Relaxed structures from a DFT study of these cases:
- interstitial N in OsAl (Pm-3m)
- a neutral Al vacancy in OsAl (Pm-3m); reconstructed, with one Os atom moved from its own site to a site of Al
- N trapped at a vacancy of Al in OsAl (Pm-3m)
- a neutral Os vacancy in OsAl (Pm-3m)
- N trapped at a vacancy of Os in OsAl (Pm-3m)
- N migration by the interstitial mechanism in OsAl (Pm-3m)

They can include metastable forms, forms that only their symmetry keeps from distorting, and reference structures, such as a clean host or a free molecule. Many lattices were held, and may come from another functional. Learned potentials proposed many of the starting structures, and made any amorphous part.

A supercell (54 Al, 1 N and 54 Os atoms), relaxed in r2SCAN:
109
Lattice="8.9931 0 8.9931 0 8.9931 8.9931 0 -8.9931 8.9931" pbc="T T T"
Al 1.499 -1.513 4.506
Al 1.499 1.46 4.5
Os 0.001 -5.995 6.018
Os 3.002 0 5.996
Os 0.001 2.998 5.974
Al 1.499 -4.457 7.492
Al 1.499 -1.484 7.486
Al 4.514 -1.483 7.478
Al 1.499 1.505 7.488
Al 4.497 1.509 7.494
Al 1.499 4.491 7.488
Os 3.025 -2.955 8.967
Os 3.005 0.013 8.987
Os 5.996 -0.001 8.988
Os 3.003 2.998 8.991
Os 3.005 5.982 8.987
Al 1.499 -7.825 10.493
N 1.498 -5.995 10.492
Al 4.502 -4.46 10.492
Al 1.5 -4.166 10.492
Al 1.499 -1.454 10.492
Al 4.507 -1.484 10.492
Al 7.484 -1.514 10.493
Al 1.499 1.502 10.493
Al 4.505 1.501 10.492
Al 7.489 1.462 10.493
Al 1.499 4.494 10.493
Al 4.505 4.495 10.493
Al 1.499 7.45 10.492
Os 3.012 -5.995 12.007
Os 5.977 -5.995 11.99
Os 3.025 -2.955 12.017
Os 5.995 -2.997 11.997
Os 8.987 -3.011 11.998
Os 3.005 0.013 11.998
Os 5.996 -0.001 11.997
Os 8.967 -0.043 12.017
Os 3.003 2.998 11.994
Os 6.014 2.998 11.99
Os 8.978 2.998 12.007
Os 3.005 5.982 11.998
Os 5.996 5.997 11.997
Os 3.025 8.951 12.018
Al 4.499 -7.504 13.491
Al 1.499 -4.457 13.493
Al 4.499 -4.487 13.491
Al 7.494 -4.507 13.491
Al 1.499 -1.484 13.499
Al 4.514 -1.484 13.507
Al 7.477 -1.514 13.507
Al 1.499 1.504 13.497
Al 4.497 1.509 13.492
Al 7.492 1.489 13.491
Al 1.499 4.491 13.497
Al 4.497 4.486 13.492
Al 7.492 4.506 13.491
Al 4.514 7.479 13.507
Os 5.996 -8.979 14.989
Os 2.997 -5.995 14.967
Os 5.996 -5.995 14.989
Os 3.002 -2.997 14.989
Os 5.996 -3.011 14.989
Os 8.99 -2.997 14.989
Os 3.002 -0.001 14.989
Os 5.996 0.014 14.989
Os 8.99 0 14.989
Os 2.997 2.998 15.011
Os 5.996 2.998 14.989
Os 3.002 5.996 14.989
Os 5.996 5.982 14.989
Os 8.99 5.996 14.989
Al 7.492 -7.503 16.487
Al 4.497 -4.507 16.487
Al 7.492 -4.487 16.488
Al 1.499 -1.514 16.479
Al 4.514 -1.514 16.471
Al 7.477 -1.483 16.471
Al 1.499 1.46 16.485
Al 4.499 1.489 16.487
Al 7.494 1.509 16.487
Al 4.499 4.506 16.487
Al 7.494 4.486 16.487
Al 7.477 7.479 16.471
Os 6.014 -5.995 17.988
Os 8.978 -5.995 17.971
Os 5.996 -2.996 17.981
Os 8.966 -2.954 17.96
Os 3.024 -0.042 17.96
Os 5.995 -0.001 17.981
Os 8.987 0.013 17.98
Os 3.013 2.998 17.97
Os 5.977 2.998 17.988
Os 8.989 2.998 17.985
Os 5.995 5.997 17.982
Os 8.987 5.982 17.98
Os 8.966 8.951 17.961
Al 7.489 -4.459 19.485
Al 4.507 -1.513 19.486
Al 7.484 -1.484 19.486
Al 4.502 1.462 19.486
Al 7.486 1.501 19.486
Al 7.486 4.495 19.486
Os 8.967 -2.955 21.011
Os 5.995 -0.001 20.99
Os 8.987 0.013 20.991
Os 8.989 2.998 20.987
Al 7.477 -1.484 22.5
Al 7.494 1.509 22.485
Os 8.99 -0.001 23.982

A supercell (53 Al, 1 N and 54 Os atoms), relaxed in r2SCAN:
108
Lattice="8.9931 0 8.9931 0 8.9931 8.9931 0 -8.9931 8.9931" pbc="T T T"
Os 0.037 0.037 3.007
Os 2.958 0.004 2.991
Os 0.005 2.957 2.991
Al 1.49 -1.536 4.516
Os 1.609 1.608 4.727
Os 3.005 -2.985 5.993
Os 0.028 0.028 6.015
Os 5.962 -0.014 5.997
Os 3.017 -0.034 6.058
Os 3.032 3.032 6.086
Al 1.475 -4.458 7.46
Al 1.497 -1.527 7.523
Al 4.524 -1.547 7.537
Al 4.528 1.48 7.541
Al 1.48 4.528 7.54
Al 1.49 1.49 7.59
Os 3.005 -3.027 9.015
Os 5.995 -2.998 9.03
Os 3.008 -0.015 9.008
Os 6.001 -0.015 8.997
Os 3.006 3.006 9.015
Os 5.998 3.001 9.001
Os 3.001 5.998 9
Al 1.542 -7.451 10.047
Al 7.482 1.485 10.445
Al 1.485 7.482 10.445
Al 1.502 -4.506 10.462
Al 4.482 -4.511 10.537
Al 1.483 -1.502 10.491
Al 4.503 -1.496 10.51
Al 7.497 -1.496 10.503
Al 1.495 1.495 10.502
Al 4.502 1.495 10.507
Al 1.495 4.502 10.507
Al 4.5 4.5 10.514
N 1.484 -7.509 11.847
Os 0.01 -3.03 11.986
Os 2.982 -2.986 11.986
Os 5.988 -3.005 11.992
Os 8.992 -2.975 11.99
Os 0.001 0.001 11.999
Os 2.991 0.002 11.998
Os 6.018 -0.001 11.99
Os 0.003 2.991 11.998
Os 2.998 2.997 11.996
Os 6.014 2.993 11.986
Os 2.994 6.014 11.986
Al 4.493 -4.5 13.443
Al 4.497 -7.498 13.469
Al 1.495 -4.497 13.469
Al 7.492 -4.49 13.485
Al 1.482 -1.509 13.502
Al 4.503 -1.502 13.485
Al 7.495 -1.499 13.498
Al 1.498 1.498 13.501
Al 4.502 1.496 13.485
Al 7.457 1.49 13.509
Al 1.496 4.502 13.485
Al 4.499 4.499 13.471
Al 7.488 4.497 13.487
Al 4.498 7.488 13.486
Os 5.935 -5.99 14.97
Os 8.973 -5.984 14.978
Os 3.003 -3.058 14.969
Os 5.993 -3 14.966
Os 8.977 -2.981 14.991
Os 3.009 -0.021 14.978
Os 6.012 -0.016 14.99
Os 3.011 3.01 14.979
Os 6.008 3.005 14.986
Os 6.003 6.003 14.963
Os 8.98 5.962 14.99
Os 8.96 3.016 15.051
Al 1.487 1.486 16.409
Al 4.551 4.551 16.45
Al 7.463 -7.488 16.459
Al 7.46 -4.482 16.461
Al 4.553 -4.441 16.546
Al 1.505 -1.531 16.459
Al 4.511 -1.534 16.461
Al 7.478 -1.515 16.496
Al 4.535 1.474 16.454
Al 7.466 1.497 16.516
Al 7.446 4.524 16.529
Al 7.469 7.469 16.472
Os 8.961 -5.954 17.939
Os 3.04 -0.032 17.939
Os 3.056 3.056 17.86
Os 8.966 8.966 17.933
Os 6.009 -2.984 18.009
Os 8.979 -3 17.991
Os 5.993 -0.014 17.991
Os 8.978 -0.015 17.993
Os 5.966 3.005 18.009
Os 8.978 3.008 18.001
Os 8.979 6 17.99
Al 7.484 -4.489 19.49
Al 4.504 -1.51 19.49
Al 7.498 -1.495 19.516
Al 4.487 1.502 19.455
Al 7.491 1.483 19.484
Al 7.498 4.503 19.503
Os 6 -2.994 20.987
Os 5.964 0.01 20.979
Os 6.007 2.982 20.98
Al 7.495 -1.498 22.465
Al 7.484 1.482 22.495
Os 8.971 -0.022 23.984

A supercell (53 Al, 1 N and 54 Os atoms), relaxed in r2SCAN:
108
Lattice="8.9931 0 8.9931 0 8.9931 8.9931 0 -8.9931 8.9931" pbc="T T T"
Os 0.03 -0.003 0.035
Os 0.017 -2.97 3
Os 0.014 0.024 3.009
Os 1.681 1.317 4.324
Al 1.513 -1.497 4.478
Os 0.085 2.905 5.912
Os 2.994 -2.965 5.978
Os 2.987 0.019 5.984
Os 5.96 -0.004 5.964
Os 2.996 3.007 6.008
Al 1.491 -4.481 7.47
Al 1.486 -1.496 7.504
Al 4.522 -1.519 7.511
Al 1.492 1.487 7.52
Al 4.509 1.504 7.496
Al 1.478 4.481 7.468
Os 0 -5.991 8.996
Os 2.969 -5.96 8.992
Os 0.001 -3.003 8.986
Os 2.987 -2.987 8.985
Os 2.998 -0.001 8.991
Os 6.001 0.002 8.989
Os 2.996 2.987 8.981
Os 0.005 5.994 8.982
Os 2.966 5.963 8.979
Al 1.512 -7.475 10.489
Al 1.478 -4.471 10.493
Al 4.516 -4.432 10.476
Al 1.494 -1.496 10.496
Al 4.502 -1.5 10.489
Al 7.478 -1.52 10.473
Al 1.49 1.499 10.492
Al 4.5 1.497 10.493
Al 7.489 1.508 10.485
Al 1.472 4.473 10.481
Al 4.501 4.453 10.488
Al 1.519 7.466 10.494
Os 2.947 -5.952 12.041
Os 5.996 -5.959 12.015
Os 2.994 -2.978 11.996
Os 6.001 -2.987 11.998
Os 2.995 0.006 11.991
Os 6.001 -0.002 11.988
Os 2.991 2.975 11.998
Os 6.002 2.99 11.993
Os 8.983 3.004 11.996
Os 2.957 5.905 12.029
Os 6.009 5.96 12.018
Al 4.508 -7.474 13.473
Al 4.502 -4.471 13.507
Al 7.513 -4.48 13.494
Al 1.48 -4.443 13.505
Al 1.495 -1.478 13.49
Al 4.499 -1.493 13.49
Al 7.481 -1.496 13.496
Al 1.49 1.481 13.495
Al 4.502 1.495 13.496
Al 7.458 1.488 13.495
Al 1.46 4.47 13.527
Al 4.511 4.477 13.515
Al 7.516 4.479 13.507
Al 4.502 7.462 13.466
Os 5.99 -5.99 14.992
Os 8.979 -6.007 15.001
Os 2.998 -2.995 14.993
Os 6.003 -3.001 14.988
Os 8.989 -2.971 14.991
Os 3.007 0 15.015
Os 5.991 -0.006 15.023
Os 8.986 -0.003 14.992
Os 2.994 2.994 14.989
Os 6.01 3.002 14.992
Os 6.006 5.993 14.987
Al 7.53 4.494 16.45
Al 7.493 -7.514 16.486
Al 4.505 -4.495 16.49
Al 7.505 -4.505 16.477
Al 4.506 -1.55 16.486
Al 1.491 -1.501 16.485
Al 7.484 -1.523 16.499
Al 1.491 1.505 16.487
Al 7.507 1.518 16.473
Al 4.507 1.556 16.482
Al 4.486 4.513 16.471
Al 7.496 7.513 16.485
Os 6.003 -6.005 17.976
Os 6.007 -3.03 17.976
Os 3.025 -0.002 17.958
Os 5.996 0.005 17.981
Os 8.964 -0.003 17.99
Os 6.024 3.043 17.957
Os 8.992 3.001 17.967
Os 6.016 5.992 17.967
Al 7.492 -4.499 19.48
Al 4.457 -1.806 19.527
Al 7.496 -1.547 19.477
N 4.518 0.005 19.459
Al 7.499 1.555 19.476
Al 4.491 1.813 19.492
Al 7.512 4.512 19.496
Os 8.986 -2.995 20.985
Os 6.018 -0.002 20.954
Os 8.965 0.001 20.973
Os 8.991 2.995 20.991
Al 7.492 -1.504 22.485
Al 7.49 1.506 22.485
Os 8.99 -2.985 23.984
Os 8.984 -0.002 23.987

A supercell (54 Al, 1 N and 53 Os atoms), relaxed in r2SCAN:
108
Lattice="8.9931 0 8.9931 0 8.9931 8.9931 0 -8.9931 8.9931" pbc="T T T"
Os 2.978 0 2.977
Al 1.512 -1.495 4.5
Al 1.512 1.494 4.5
Os 0.006 -2.984 5.988
Os 0.001 0 5.999
Os 3.024 0 6.003
Os 0.006 2.984 5.988
Al 1.523 -4.476 7.487
Al 1.506 -1.498 7.495
Al 4.492 -1.55 7.487
Al 1.506 1.497 7.495
Al 4.492 1.549 7.487
Al 1.523 4.476 7.486
Os 2.982 -6.008 9.003
Os 0.038 -5.91 9.034
Os 0.005 -2.978 8.998
Os 2.999 -2.994 8.998
Os 5.983 -3.028 9.024
Os 0.002 0 8.99
Os 3.023 0 8.983
Os 5.981 0 8.97
Os 0.005 2.977 8.998
Os 2.999 2.993 8.998
Os 5.983 3.028 9.024
Os 0.038 5.909 9.034
Os 2.982 6.007 9.003
Al 1.484 -7.518 10.472
Al 1.533 -4.466 10.523
Al 4.479 -4.511 10.498
Al 1.503 -1.48 10.491
Al 4.495 -1.503 10.492
Al 7.502 -1.519 10.476
Al 1.503 1.479 10.491
Al 4.495 1.503 10.492
Al 7.502 1.519 10.476
Al 1.533 4.466 10.523
Al 4.479 4.51 10.498
Al 1.484 7.517 10.472
Os 0.007 -6.012 11.974
Os 2.993 -6.01 11.985
Os 5.989 -5.993 11.994
Os 0.004 -2.992 11.99
Os 3.004 -2.98 11.997
Os 5.991 -2.995 11.988
Os 3.002 0 11.996
Os 6.011 0 11.96
Os 8.981 0 12.008
Os 0.004 2.992 11.99
Os 3.004 2.979 11.997
Os 5.991 2.994 11.988
Os 0.007 6.012 11.974
Os 2.993 6.01 11.985
Os 5.989 5.992 11.994
Al 4.485 -7.483 13.48
Al 1.507 -4.511 13.469
Al 4.482 -4.485 13.474
Al 7.502 -4.481 13.478
Al 1.502 -1.506 13.488
Al 4.496 -1.481 13.492
Al 7.482 -1.506 13.487
Al 1.502 1.505 13.488
Al 4.496 1.48 13.492
Al 7.482 1.505 13.487
Al 1.507 4.511 13.469
Al 4.482 4.485 13.474
Al 7.502 4.48 13.478
Al 4.485 7.483 13.48
Os 3.001 -5.99 14.979
Os 5.976 -5.959 14.97
Os 0.031 -3.031 14.977
Os 2.993 -2.998 14.982
Os 5.985 -2.992 14.978
Os 2.96 0 15.006
Os 5.99 0 14.986
Os 0.031 3.03 14.977
Os 2.993 2.997 14.982
Os 5.985 2.991 14.978
Os 3.001 5.99 14.979
Os 5.976 5.959 14.97
Al 7.526 -7.182 16.52
Al 4.486 -4.481 16.498
Al 7.485 -4.452 16.482
Al 1.488 -1.523 16.502
Al 4.491 -1.509 16.478
Al 7.492 -1.498 16.487
Al 1.488 1.523 16.502
Al 4.491 1.508 16.478
Al 7.492 1.497 16.487
Al 4.486 4.48 16.498
Al 7.485 4.452 16.482
Al 7.526 7.182 16.52
Os 5.991 -2.982 17.992
Os 3.015 0 17.977
Os 5.996 0 17.983
Os 5.991 2.982 17.992
Al 7.481 -4.476 19.506
Al 4.502 -1.494 19.495
Al 7.492 -1.494 19.486
Al 4.502 1.493 19.495
Al 7.492 1.493 19.486
Al 7.481 4.475 19.506
Os 6.006 0 21.015
Os 8.983 0 21.005
Al 7.488 -1.552 22.482
Al 7.488 1.552 22.482
Os 5.988 0 23.97
Os 8.974 0 23.964
N 7.456 0 25.44
